Relaxed crystal structures

BaPdAs2 (Pmma), relaxed in r2SCAN+rVV10:
{"group": "Pmma", "cell": {"a": 6.19, "b": 5.671, "c": 6.149}, "sites": [["Ba", "2f", 0.25, 0.5, 0.7477], ["Pd", "2a", 0, 0, 0], ["As", "4k", 0.25, 0.2094, 0.2548]]}

RbTaPdAs2 (I-4m2), relaxed in r2SCAN+rVV10:
{"group": "I-4m2", "cell": {"a": 4.086, "c": 14.547}, "sites": [["Rb", "2a", 0, 0, 0], ["Ta", "2c", 0, 0.5, 0.25], ["Pd", "2d", 0, 0.5, 0.75], ["As", "4e", 0, 0, 0.3548]]}

Rb2ZrPdAs2 (P-4m2), relaxed in r2SCAN+rVV10:
{"group": "P-4m2", "cell": {"a": 4.355, "c": 8.478}, "sites": [["Rb", "2g", 0, 0.5, 0.641], ["Zr", "1a", 0, 0, 0], ["Pd", "1b", 0.5, 0.5, 0], ["As", "2g", 0, 0.5, 0.1805]]}

Rb2TiPdAs2 (P-4m2), relaxed in r2SCAN+rVV10:
{"group": "P-4m2", "cell": {"a": 4.267, "c": 8.434}, "sites": [["Rb", "2g", 0, 0.5, 0.6466], ["Ti", "1a", 0, 0, 0], ["Pd", "1b", 0.5, 0.5, 0], ["As", "2g", 0, 0.5, 0.1681]]}

Rb2HfPdAs2 (P-4m2), relaxed in r2SCAN+rVV10:
{"group": "P-4m2", "cell": {"a": 4.305, "c": 8.572}, "sites": [["Rb", "2g", 0, 0.5, 0.6417], ["Hf", "1a", 0, 0, 0], ["Pd", "1b", 0.5, 0.5, 0], ["As", "2g", 0, 0.5, 0.1799]]}

Rb2ZrPdAs2 (P42/nmc), relaxed in r2SCAN+rVV10:
{"group": "P4_2/nmc", "origin": 1, "cell": {"a": 4.357, "c": 16.935}, "sites": [["Rb", "4d", 0, 0.5, 0.3204], ["Zr", "2a", 0, 0, 0], ["Pd", "2b", 0, 0, 0.5], ["As", "4d", 0, 0.5, 0.0902]]}

RbTaPdAs2 (P3m1), relaxed in r2SCAN+rVV10:
{"group": "P3m1", "cell": {"a": 4.154, "c": 8.383}, "sites": [["Rb", "1a", 0, 0, 0], ["Ta", "1b", "1/3", "2/3", 0.5686], ["Pd", "1c", "2/3", "1/3", 0.3917], ["As", "1b", "1/3", "2/3", 0.2827], ["As", "1c", "2/3", "1/3", 0.692]]}

RbZr2Pd2As3 (P-4m2), relaxed in r2SCAN+rVV10:
{"group": "P-4m2", "cell": {"a": 4.299, "c": 10.252}, "sites": [["Rb", "1a", 0, 0, 0], ["Zr", "2g", 0, 0.5, 0.3476], ["Pd", "2g", 0, 0.5, 0.6452], ["As", "1d", 0, 0, 0.5], ["As", "2f", 0.5, 0.5, 0.2035]]}

Zr3Pd4As4 (I-42m), relaxed in r2SCAN+rVV10:
{"group": "I-42m", "cell": {"a": 6.079, "c": 11.942}, "sites": [["Zr", "2b", 0, 0, 0.5], ["Zr", "4d", 0, 0.5, 0.25], ["Pd", "8i", 0.2487, 0.2487, 0.1255], ["As", "4c", 0, 0.5, 0], ["As", "4e", 0, 0, 0.2476]]}

RbTh2PdAs3 (P-6m2), relaxed in r2SCAN+rVV10:
{"group": "P-6m2", "cell": {"a": 4.372, "c": 11.915}, "sites": [["Rb", "1c", "1/3", "2/3", 0], ["Th", "2g", 0, 0, 0.3284], ["Pd", "1f", "2/3", "1/3", 0.5], ["As", "1d", "1/3", "2/3", 0.5], ["As", "2i", "2/3", "1/3", 0.208]]}

RbZr2Pd2As3 (P-3m1), relaxed in r2SCAN:
{"group": "P-3m1", "cell": {"a": 4.314, "c": 11.643}, "sites": [["Rb", "1b", 0, 0, 0.5], ["Zr", "2d", "1/3", "2/3", 0.1828], ["Pd", "2d", "1/3", "2/3", 0.9352], ["As", "1a", 0, 0, 0], ["As", "2d", "1/3", "2/3", 0.7139]]}

PdSi3As4 (I-42m), relaxed in r2SCAN:
{"group": "I-42m", "cell": {"a": 5.558, "c": 11.028}, "sites": [["Pd", "2a", 0, 0, 0], ["Si", "2b", 0, 0, 0.5], ["Si", "4d", 0, 0.5, 0.25], ["As", "8i", 0.2525, 0.2525, 0.1225]]}

RbNbPdAs2 (I-4m2), relaxed in r2SCAN:
{"group": "I-4m2", "cell": {"a": 4.151, "c": 14.588}, "sites": [["Rb", "2a", 0, 0, 0], ["Nb", "2c", 0, 0.5, 0.25], ["Pd", "2d", 0, 0.5, 0.75], ["As", "4e", 0, 0, 0.3514]]}

BaPdAs2 (Cmcm), relaxed in r2SCAN+rVV10:
{"group": "Cmcm", "cell": {"a": 4.698, "b": 17.262, "c": 4.588}, "sites": [["Ba", "4c", 0, 0.1054, 0.25], ["Pd", "4c", 0, 0.3131, 0.25], ["As", "4c", 0, 0.4619, 0.25], ["As", "4c", 0, 0.7499, 0.25]]}
